Relaxed crystal structures

Hf2CoP (P21/m), relaxed in r2SCAN:
{"group": "P2_1/m", "cell": {"a": 5.155, "b": 3.578, "c": 7.367, "beta": 109.23}, "sites": [["Hf", "2e", 0.2037, 0.25, 0.4185], ["Hf", "2e", 0.7278, 0.25, 0.9365], ["Co", "2e", 0.1408, 0.25, 0.7883], ["P", "2e", 0.6378, 0.25, 0.2888]]}

Hf4CoP (I422), relaxed in r2SCAN:
{"group": "I422", "cell": {"a": 6.366, "c": 5.265}, "sites": [["Co", "2a", 0, 0, 0], ["P", "2b", 0, 0, 0.5], ["Hf", "8j", 0.1623, 0.6623, 0.25]]}

Hf4CoP (P4/nbm), relaxed in r2SCAN:
{"group": "P4/nbm", "origin": 1, "cell": {"a": 6.382, "c": 5.268}, "sites": [["Co", "2a", 0, 0, 0], ["P", "2b", 0, 0, 0.5], ["Hf", "8m", 0.1627, 0.6627, 0.2489]]}

Hf4CoP (P321), relaxed in r2SCAN:
{"group": "P321", "cell": {"a": 6.987, "c": 7.647}, "sites": [["Co", "1a", 0, 0, 0], ["P", "1b", 0, 0, 0.5], ["Co", "2d", "1/3", "2/3", 0.2348], ["P", "2d", "1/3", "2/3", 0.7444], ["Hf", "3e", 0.5926, 0, 0], ["Hf", "3f", 0.593, 0, 0.5], ["Hf", "6g", 0.2529, -0.0105, 0.2503]]}

Hf3Co (I-42m), relaxed in r2SCAN:
{"group": "I-42m", "cell": {"a": 10.416, "c": 5.538}, "sites": [["Hf", "8f", 0.3566, 0, 0], ["Hf", "8i", 0.0978, 0.0978, 0.2427], ["Hf", "8i", 0.2988, 0.2988, 0.2336], ["Co", "8g", 0.2927, 0, 0.5]]}

CoP4 (P21/c), relaxed in r2SCAN:
{"group": "P2_1/c", "cell": {"a": 4.689, "b": 4.653, "c": 6.656, "beta": 79.39}, "sites": [["Co", "2a", 0, 0, 0], ["P", "4e", 0.2102, 0.1874, 0.2513], ["P", "4e", 0.6276, 0.1615, 0.5781]]}

Hf4CoP (P6222), relaxed in r2SCAN:
{"group": "P6_222", "cell": {"a": 5.183, "c": 13.763}, "sites": [["P", "3b", 0, 0, 0.5], ["Co", "3d", 0.5, 0, 0.5], ["Hf", "6f", 0.5, 0, 0.1073], ["Hf", "6i", 0.17, 0.34, 0]]}

Hf4CoP (Fdd2), relaxed in r2SCAN:
{"group": "Fdd2", "cell": {"a": 5.176, "b": 9.054, "c": 18.218}, "sites": [["Co", "8a", 0, 0, 0.125], ["P", "8a", 0, 0, 0.8761], ["Hf", "8a", 0, 0, 0.4206], ["Hf", "8a", 0, 0, 0.5814], ["Hf", "16b", -0.002, 0.1692, 0]]}

HfCoP (F-43m), relaxed in r2SCAN:
{"group": "F-43m", "cell": {"a": 5.637}, "sites": [["Hf", "4a", 0, 0, 0], ["P", "4b", 0.5, 0.5, 0.5], ["Co", "4c", 0.25, 0.25, 0.25]]}
